Relaxed structures from a DFT study of the 180° domain wall on (10-10) in wurtzite Zn0.833Cd0.167O

They can include metastable forms and reference structures, such as a clean host or a free molecule. Learned potentials proposed many of the starting structures, and made any amorphous part.

The alloy with the wall at one place (Cd18O108Zn90), relaxed in r2SCAN+rVV10:
216
Lattice="10.5582 0 0 0 9.8557 0 0.1359 1.62 25.7226" pbc="T T T"
O 8.385 2.523 0.949
O 8.263 8.774 0.889
O 2.971 2.403 0.958
Zn 5.003 2.422 0.984
Zn 10.396 2.429 1.008
Zn 5.145 5.645 0.977
O 2.904 8.909 0.968
Zn 4.986 8.909 0.996
Cd 10.514 8.894 0.999
Zn 10.382 5.643 1.065
O 3.148 5.669 1.115
O 8.388 5.685 1.154
O 5.477 0.742 1.847
Cd 7.665 0.718 1.879
Zn 2.437 0.754 1.866
Zn 2.409 4.037 1.882
O 5.729 4.001 1.892
Zn 7.714 4.05 1.935
O 5.68 7.3 1.884
O 0.456 0.883 2.03
O 0.444 4.019 1.969
Zn 2.497 7.27 1.999
Zn 7.674 7.292 1.978
O 0.535 7.135 2.102
O 3.053 0.577 3.716
O 3.094 4.145 3.709
Zn 5.012 0.699 3.759
Zn 10.352 4.039 3.847
Zn 5.049 4.079 3.752
O 8.384 4.127 3.774
Zn 5.077 7.268 3.773
O 8.37 7.282 3.834
O 8.444 0.604 3.9
Zn 10.389 0.735 3.897
O 3.104 7.303 3.884
Zn 10.34 7.256 3.91
O 5.818 8.933 4.498
O 5.432 2.388 4.712
Zn 2.404 5.66 4.718
O 5.737 5.659 4.725
Zn 2.346 8.916 4.709
O 0.282 2.403 4.84
Cd 2.482 2.375 4.79
Cd 7.64 2.382 4.818
O 0.433 5.639 4.846
Zn 7.72 5.677 4.752
O 0.379 8.915 4.825
Zn 7.773 8.881 4.786
O 3.147 5.458 6.535
Zn 5.119 5.563 6.609
O 8.334 5.625 6.632
Cd 5.123 8.923 6.555
O 2.948 9.089 6.569
Zn 5.047 2.444 6.674
Zn 10.321 5.638 6.714
O 8.315 8.894 6.7
Zn 10.334 8.932 6.732
O 8.445 2.411 6.824
Zn 10.395 2.387 6.764
O 3.097 2.37 6.886
O 5.836 0.868 7.44
Zn 7.825 0.739 7.567
O 0.415 4.042 7.65
Zn 2.441 4.027 7.641
O 5.731 4.009 7.607
Zn 7.756 4.03 7.617
O 5.662 7.138 7.637
Cd 2.518 7.235 7.566
Zn 7.724 7.229 7.569
O 0.392 0.713 7.656
Zn 2.418 0.735 7.652
O 0.246 7.279 7.681
O 7.841 0.842 9.5
O 7.716 7.109 9.52
Zn 0.495 0.737 9.637
O 2.575 0.709 9.628
Cd 5.594 0.736 9.586
Zn 0.44 4.028 9.629
Zn 5.739 4.034 9.593
O 7.759 3.989 9.568
O 2.455 4.054 9.6
Zn 5.704 7.18 9.613
Zn 0.446 7.255 9.649
O 2.451 7.233 9.721
Zn 3.066 2.426 10.483
Zn 8.427 2.399 10.462
O 10.416 2.371 10.509
Zn 8.401 5.567 10.484
Zn 3.085 8.88 10.532
Cd 8.398 8.898 10.482
O 5.032 2.538 10.624
Zn 3.106 5.614 10.579
O 5.073 5.601 10.552
O 10.382 5.638 10.578
O 5.081 8.751 10.599
O 10.583 8.941 10.554
O 7.8 2.372 12.337
O 2.37 2.51 12.309
O 7.656 5.471 12.292
Zn 0.419 2.389 12.412
Zn 5.823 2.408 12.422
Zn 0.546 5.62 12.434
Zn 5.697 5.599 12.428
O 2.491 8.827 12.387
O 2.517 5.628 12.467
Zn 0.534 8.935 12.456
Zn 5.724 8.903 12.472
O 7.68 9.052 12.521
Zn 3.136 3.982 13.344
Zn 8.392 3.972 13.307
O 10.37 4.023 13.345
Cd 8.405 7.194 13.342
O 5.266 10.611 13.336
Zn 8.419 10.654 13.332
O 5.112 3.977 13.402
O 5.144 7.246 13.389
Zn 3.149 7.268 13.354
O 10.578 7.275 13.372
Cd 3.096 10.642 13.386
O 10.435 10.579 13.374
O 2.401 3.822 15.162
Zn 0.436 3.97 15.217
Zn 5.826 3.969 15.244
O 7.804 4.011 15.177
O 2.515 7.418 15.211
Zn 5.778 10.62 15.238
O 7.74 10.77 15.164
Zn 0.547 7.299 15.265
Zn 5.731 7.265 15.288
Zn 0.488 10.584 15.275
O 7.684 7.127 15.367
O 2.444 10.582 15.451
O 5.155 8.967 16.143
Zn 3.149 2.362 16.239
O 5.121 2.372 16.196
Zn 8.419 2.438 16.173
O 10.395 2.351 16.189
Cd 3.093 5.588 16.216
O 5.256 5.585 16.188
Zn 8.444 5.557 16.21
O 10.461 5.646 16.172
O 10.576 8.924 16.242
Zn 3.166 8.952 16.238
Cd 8.393 8.982 16.18
Zn 0.572 2.373 18.025
O 7.691 2.476 17.979
O 7.758 5.516 18.041
O 2.549 2.401 18.118
Zn 5.735 2.365 18.081
Zn 0.503 5.625 18.067
Zn 5.796 5.604 18.071
Zn 0.659 8.942 18.103
O 2.633 8.934 18.145
Zn 5.632 8.963 18.076
O 7.572 8.962 18.17
O 2.458 5.593 18.293
O 10.347 3.976 18.857
O 5.073 7.249 18.873
Zn 8.379 3.967 19.035
O 0.106 10.589 19.035
Zn 3.228 3.977 19.093
O 5.2 3.998 19.075
O 0.123 7.296 19.056
Zn 3.104 7.264 19.088
Cd 8.499 7.257 19.073
Zn 3.139 10.618 19.061
O 5.133 10.612 19.074
Cd 8.487 10.667 19.1
Cd 0.51 4.003 20.908
O 7.839 3.974 20.937
Cd 5.741 7.313 20.948
O 2.535 10.631 20.936
O 2.68 3.949 20.963
Zn 5.823 3.96 20.962
Zn 0.587 7.306 20.986
O 2.592 7.285 21.011
Zn 0.563 10.573 20.969
Zn 5.762 10.614 20.964
O 7.723 10.6 21.117
O 7.904 7.29 21.154
O 10.358 2.237 21.946
Zn 3.233 2.338 21.929
O 5.204 2.37 21.947
Zn 3.185 5.596 21.885
Zn 8.458 5.59 21.915
O 10.469 8.936 21.852
Zn 3.119 8.999 21.86
Zn 8.489 8.985 21.919
Zn 8.388 2.366 21.984
O 5.146 5.497 21.975
O 10.424 5.78 21.988
O 5.068 9.09 21.983
O 2.482 5.486 23.709
O 7.779 5.459 23.737
Zn 0.493 8.928 23.748
O 2.458 9.093 23.698
O 7.745 9.072 23.718
Zn 0.546 2.358 23.77
O 2.524 2.353 23.778
Zn 5.797 2.357 23.845
Zn 0.516 5.633 23.844
Zn 5.809 5.568 23.819
Zn 5.782 8.997 23.812
O 7.777 2.382 23.858
O 10.437 10.575 24.57
Zn 3.142 3.956 24.701
O 5.162 3.979 24.745
Zn 8.495 3.965 24.727
O 10.525 3.972 24.734
Cd 3.091 7.301 24.691
O 5.414 7.278 24.727
Cd 8.338 7.285 24.734
Zn 3.132 10.604 24.708
Zn 8.435 10.595 24.679
O 10.679 7.306 24.806
O 5.148 10.592 24.754

The alloy with the wall at one place (Cd18O108Zn90), relaxed in r2SCAN+rVV10:
216
Lattice="10.5582 0 0 0 9.8557 0 0.1359 1.62 25.7226" pbc="T T T"
O 8.385 2.525 0.947
O 8.263 8.77 0.889
O 2.973 2.4 0.97
Zn 5.002 2.417 1.005
Zn 10.398 2.429 1
Zn 5.147 5.645 1
O 2.904 8.907 0.978
Zn 4.983 8.907 1.014
Cd 10.516 8.891 0.998
Zn 10.382 5.642 1.059
O 3.152 5.667 1.126
O 8.387 5.686 1.154
O 5.477 0.738 1.875
Cd 7.666 0.718 1.872
Zn 2.437 0.752 1.878
Zn 2.415 4.035 1.896
O 5.726 3.998 1.917
Zn 7.711 4.05 1.934
O 5.68 7.302 1.91
O 0.456 0.884 2.019
O 0.449 4.018 1.957
Zn 2.495 7.268 2.01
Zn 7.676 7.292 1.984
O 0.533 7.13 2.096
O 3.048 0.577 3.728
O 3.098 4.138 3.725
Zn 5.006 0.691 3.787
Zn 10.354 4.039 3.828
Zn 5.051 4.069 3.782
O 8.386 4.131 3.769
Zn 5.074 7.268 3.799
O 8.368 7.283 3.841
O 8.442 0.59 3.894
Zn 10.388 0.731 3.882
Zn 10.34 7.25 3.903
O 3.103 7.298 3.892
O 5.794 8.929 4.557
O 5.439 2.377 4.748
Zn 2.42 5.656 4.742
Zn 2.363 8.912 4.733
O 0.276 2.403 4.823
Cd 2.482 2.372 4.812
Cd 7.651 2.378 4.804
O 0.443 5.629 4.832
O 5.732 5.657 4.752
Zn 7.717 5.675 4.758
O 0.388 8.913 4.801
Zn 7.755 8.878 4.794
O 3.155 5.473 6.563
Zn 5.123 5.58 6.639
O 8.325 5.609 6.629
Cd 5.141 8.912 6.633
O 2.965 9.079 6.59
Zn 5.065 2.419 6.705
Zn 10.367 2.402 6.735
Zn 10.304 5.601 6.68
O 8.277 8.903 6.708
Zn 10.284 8.94 6.673
O 8.418 2.416 6.818
O 3.109 2.349 6.897
O 0.362 0.71 7.611
Zn 2.334 0.727 7.649
Zn 7.811 0.75 7.622
O 5.858 0.865 7.561
Cd 2.407 7.235 7.584
Zn 7.739 7.215 7.611
O 0.227 7.279 7.609
O 0.464 4.031 7.653
Zn 2.441 4.015 7.666
O 5.738 4.01 7.65
Zn 7.715 4.028 7.651
O 5.741 7.119 7.717
Zn 10.421 0.742 9.533
O 8.449 0.864 9.463
O 3.101 4.036 9.522
Zn 5.085 4.041 9.524
O 8.407 4.022 9.479
Zn 10.372 4.024 9.53
O 8.392 7.105 9.452
Zn 10.355 7.237 9.533
O 2.824 0.698 9.558
Cd 5.011 0.752 9.559
Zn 5.07 7.196 9.578
O 3.097 7.257 9.638
Zn 2.388 2.423 10.418
Zn 7.785 2.427 10.422
Zn 7.672 5.568 10.419
Cd 7.796 8.924 10.447
O 0.419 2.39 10.481
O 5.821 2.519 10.521
O 0.497 5.637 10.45
Zn 2.471 5.618 10.514
O 5.707 5.611 10.55
O 0.353 8.905 10.473
Zn 2.352 8.874 10.466
O 5.632 8.786 10.554
O 3.179 2.542 12.204
O 8.456 5.472 12.209
O 8.364 2.366 12.308
Zn 10.416 5.614 12.321
O 3.068 8.796 12.279
Zn 10.345 2.34 12.374
Zn 5.147 2.459 12.356
O 3.062 5.628 12.401
Zn 5.053 5.625 12.432
Zn 5.045 8.852 12.417
Zn 10.43 8.986 12.419
O 8.465 9.106 12.505
Zn 2.416 3.992 13.241
Zn 7.785 3.975 13.24
Zn 7.642 10.68 13.236
O 0.395 3.987 13.265
O 5.755 4.028 13.328
Cd 7.828 7.212 13.269
O 0.36 7.269 13.276
Zn 2.427 7.261 13.255
O 0.41 10.615 13.342
Cd 2.682 10.632 13.323
O 5.558 10.585 13.253
O 5.567 7.255 13.385
O 2.409 3.826 15.191
Zn 0.397 3.962 15.243
O 7.876 4.029 15.195
O 2.462 7.426 15.206
O 7.641 10.798 15.176
Zn 5.849 3.985 15.296
Zn 0.452 7.302 15.263
Zn 0.51 10.59 15.306
Zn 5.652 10.622 15.259
O 7.723 7.154 15.412
Zn 5.727 7.276 15.352
O 2.506 10.588 15.476
Cd 8.387 9.044 16.146
O 10.387 2.339 16.201
O 5.119 2.402 16.209
Zn 8.41 2.428 16.161
Cd 3.089 5.611 16.183
O 5.256 5.59 16.211
Zn 8.456 5.574 16.227
O 10.466 5.643 16.177
Zn 3.141 8.927 16.241
O 10.568 8.936 16.245
O 5.128 8.963 16.169
Zn 3.149 2.383 16.256
Zn 0.572 2.374 18.037
O 7.695 2.481 17.979
O 2.546 2.403 18.134
Zn 5.744 2.369 18.097
O 7.755 5.519 18.055
Zn 0.52 5.626 18.073
Zn 5.795 5.607 18.098
Zn 0.654 8.939 18.111
Zn 5.639 8.971 18.096
O 2.626 8.931 18.155
O 7.577 8.979 18.152
O 2.474 5.598 18.28
O 10.351 3.982 18.858
O 5.08 7.257 18.89
Zn 8.383 3.969 19.038
O 0.105 10.587 19.04
Zn 3.228 3.984 19.096
O 5.201 3.998 19.09
O 0.122 7.292 19.057
Zn 3.108 7.263 19.094
Cd 8.495 7.275 19.059
Zn 3.137 10.616 19.065
O 5.132 10.619 19.085
Cd 8.486 10.672 19.105
Cd 0.511 4.003 20.912
O 7.842 3.973 20.941
O 2.537 10.63 20.943
O 2.681 3.953 20.968
Zn 5.827 3.961 20.977
Zn 0.587 7.305 20.986
O 2.592 7.284 21.017
Cd 5.747 7.314 20.967
Zn 0.566 10.573 20.973
Zn 5.761 10.615 20.977
O 7.91 7.292 21.147
O 7.722 10.6 21.121
O 10.359 2.236 21.948
Zn 3.233 2.341 21.934
Zn 3.186 5.597 21.894
Zn 8.46 5.594 21.913
O 10.471 8.936 21.854
Zn 3.119 8.998 21.868
Zn 8.492 8.985 21.921
O 5.205 2.372 21.961
Zn 8.389 2.366 21.989
O 5.146 5.497 21.989
O 10.426 5.78 21.989
O 5.068 9.091 21.997
O 2.487 5.487 23.72
O 7.779 5.46 23.734
Zn 0.496 8.927 23.75
O 2.462 9.091 23.708
O 7.744 9.071 23.718
Zn 0.55 2.357 23.771
O 2.529 2.353 23.786
Zn 0.52 5.633 23.845
Zn 5.81 5.567 23.834
Zn 5.783 8.998 23.827
Zn 5.798 2.356 23.858
O 7.777 2.381 23.862
O 10.438 10.574 24.569
Zn 3.146 3.955 24.713
Zn 8.496 3.966 24.724
O 10.525 3.972 24.729
Cd 3.099 7.301 24.702
O 5.424 7.279 24.747
Cd 8.334 7.285 24.735
Zn 3.135 10.604 24.717
Zn 8.436 10.593 24.68
O 5.167 3.978 24.764
O 10.675 7.305 24.803
O 5.151 10.593 24.771

The alloy with the wall at one place (Cd18O108Zn90), relaxed in r2SCAN+rVV10:
216
Lattice="10.5582 0 0 0 9.8557 0 0.1359 1.62 25.7226" pbc="T T T"
O 8.25 8.771 0.894
O 2.962 2.4 0.966
Zn 4.992 2.417 0.996
Zn 10.388 2.428 1.003
O 8.375 2.522 0.955
Zn 5.135 5.645 0.994
O 2.895 8.907 0.978
Zn 4.975 8.907 1.008
Cd 10.501 8.891 1
Zn 10.371 5.642 1.062
O 3.14 5.667 1.123
O 8.378 5.685 1.161
O 5.468 0.738 1.866
Cd 7.656 0.717 1.883
Zn 2.429 0.752 1.877
Zn 2.408 4.034 1.895
O 5.718 3.997 1.909
Zn 7.702 4.049 1.94
O 5.671 7.301 1.904
O 0.448 0.883 2.021
O 0.441 4.018 1.957
Zn 2.487 7.268 2.01
Zn 7.666 7.291 1.989
O 0.526 7.132 2.096
O 3.045 0.579 3.725
O 3.095 4.14 3.722
Zn 5.003 0.692 3.78
Zn 10.35 4.04 3.829
Zn 5.049 4.072 3.776
O 8.382 4.131 3.773
Zn 5.071 7.269 3.795
O 8.365 7.285 3.844
O 8.44 0.592 3.901
Zn 10.386 0.732 3.886
O 3.1 7.298 3.889
Zn 10.337 7.251 3.905
O 5.795 8.931 4.548
O 5.439 2.378 4.739
Zn 2.419 5.657 4.741
O 5.732 5.658 4.747
Zn 2.362 8.913 4.731
O 0.277 2.405 4.825
Cd 2.482 2.374 4.811
Cd 7.651 2.38 4.815
O 0.442 5.63 4.831
Zn 7.716 5.676 4.762
O 0.388 8.914 4.803
Zn 7.755 8.879 4.798
O 3.159 5.476 6.56
Zn 5.127 5.583 6.636
O 8.329 5.61 6.632
Cd 5.145 8.916 6.625
O 2.969 9.082 6.585
Zn 5.07 2.423 6.695
Zn 10.373 2.405 6.738
Zn 10.307 5.603 6.68
O 8.282 8.904 6.711
Zn 10.288 8.94 6.677
O 8.425 2.42 6.826
O 3.115 2.351 6.894
O 5.871 0.87 7.545
O 0.364 0.711 7.614
Zn 2.335 0.728 7.644
Zn 7.823 0.752 7.629
O 5.746 4.011 7.643
Cd 2.415 7.239 7.584
Zn 7.744 7.216 7.617
O 0.235 7.279 7.61
O 0.472 4.035 7.654
Zn 2.45 4.018 7.665
Zn 7.723 4.032 7.661
O 5.745 7.123 7.709
Zn 10.433 0.744 9.54
Cd 5.011 0.764 9.534
O 8.461 0.864 9.471
O 3.115 4.042 9.518
Zn 5.099 4.042 9.517
O 8.417 4.022 9.489
Zn 10.381 4.029 9.529
O 8.401 7.109 9.455
Zn 10.363 7.235 9.533
O 2.827 0.699 9.55
Zn 5.081 7.204 9.572
O 3.108 7.258 9.637
Zn 2.413 2.427 10.418
Zn 7.791 2.425 10.434
Zn 7.71 5.572 10.445
O 0.439 2.399 10.479
O 5.827 2.517 10.518
O 0.5 5.638 10.467
Zn 2.474 5.621 10.513
O 5.737 5.615 10.525
O 5.631 8.804 10.539
O 0.369 8.9 10.471
Zn 2.371 8.875 10.471
Cd 7.797 8.926 10.457
O 3.204 2.52 12.203
O 8.483 5.483 12.241
O 8.367 2.372 12.316
Zn 10.443 5.617 12.35
O 3.083 8.822 12.285
Zn 5.168 2.427 12.356
Zn 10.339 2.38 12.353
O 3.071 5.631 12.392
Zn 5.051 5.616 12.377
Zn 5.051 8.907 12.4
Zn 10.411 8.938 12.4
O 8.457 9.059 12.514
O 0.466 3.982 13.31
Zn 2.436 3.988 13.256
O 5.8 4.035 13.302
Zn 7.776 3.978 13.266
Cd 7.745 7.196 13.321
O 0.44 7.271 13.307
Zn 2.435 7.271 13.275
O 5.574 7.261 13.326
O 0.352 10.609 13.297
Cd 2.522 10.643 13.301
O 5.69 10.588 13.289
Zn 7.703 10.665 13.296
O 3.187 3.808 15.058
Zn 5.155 3.953 15.149
O 8.392 4.02 15.141
O 3.079 7.437 15.121
O 8.434 10.78 15.122
Zn 10.384 4.006 15.205
Zn 5.06 7.318 15.217
Zn 10.482 7.256 15.237
Zn 5.115 10.592 15.213
Zn 10.407 10.616 15.2
O 8.519 7.101 15.343
O 3.152 10.581 15.372
O 0.481 2.379 16.105
O 5.718 2.358 16.118
Zn 7.744 2.446 16.09
Zn 7.699 5.55 16.128
O 0.444 5.61 16.139
O 5.605 5.629 16.091
O 5.593 8.943 16.124
O 0.416 8.958 16.14
Cd 7.849 8.977 16.113
Zn 2.512 2.363 16.158
Cd 2.7 5.591 16.16
Zn 2.497 8.954 16.166
O 7.71 2.459 18.03
Zn 5.711 2.349 18.105
Zn 0.506 2.383 18.075
O 2.538 2.394 18.126
O 7.642 5.5 18.066
Zn 0.495 5.62 18.094
Zn 5.651 5.602 18.088
Zn 0.558 8.945 18.127
O 2.574 8.939 18.139
Zn 5.58 8.956 18.096
O 7.558 8.927 18.237
O 2.491 5.59 18.317
O 10.314 3.994 18.872
O 5.017 7.257 18.887
Zn 8.345 3.979 19.034
Zn 3.108 10.608 19.043
O 10.631 10.594 19.049
Zn 3.195 3.953 19.104
O 5.165 3.973 19.076
Cd 8.477 7.198 19.061
Zn 3.051 7.287 19.092
O 10.656 7.288 19.061
O 5.103 10.605 19.08
Cd 8.455 10.639 19.127
Cd 0.486 4.004 20.928
O 7.816 3.976 20.946
Cd 5.731 7.314 20.949
O 2.518 10.627 20.933
O 2.653 3.946 20.977
Zn 5.805 3.959 20.969
Zn 0.559 7.307 21
O 2.559 7.288 21.022
Zn 0.549 10.574 20.985
Zn 5.735 10.61 20.975
O 7.691 10.599 21.144
O 7.891 7.284 21.154
Zn 3.21 2.333 21.935
Zn 3.164 5.599 21.886
Zn 8.433 5.589 21.927
O 10.445 8.939 21.856
Zn 3.097 8.998 21.867
Zn 8.464 8.979 21.924
O 10.336 2.235 21.953
O 5.181 2.371 21.953
Zn 8.365 2.368 21.992
O 5.125 5.498 21.976
O 10.4 5.782 21.997
O 5.046 9.083 21.991
O 2.469 5.487 23.716
O 7.756 5.457 23.747
O 2.44 9.093 23.707
O 7.726 9.066 23.726
Zn 0.529 2.357 23.776
O 2.508 2.351 23.787
Zn 5.786 5.567 23.824
Zn 0.475 8.928 23.753
Zn 5.765 8.994 23.82
Zn 5.779 2.355 23.851
O 7.758 2.381 23.868
Zn 0.503 5.634 23.85
O 10.417 10.574 24.571
Zn 3.128 3.955 24.709
Zn 8.476 3.963 24.734
O 10.507 3.972 24.732
Cd 3.079 7.302 24.7
O 5.402 7.277 24.74
Cd 8.316 7.282 24.744
Zn 3.118 10.602 24.718
Zn 8.415 10.592 24.683
O 5.147 3.977 24.755
O 10.658 7.306 24.805
O 5.133 10.59 24.764
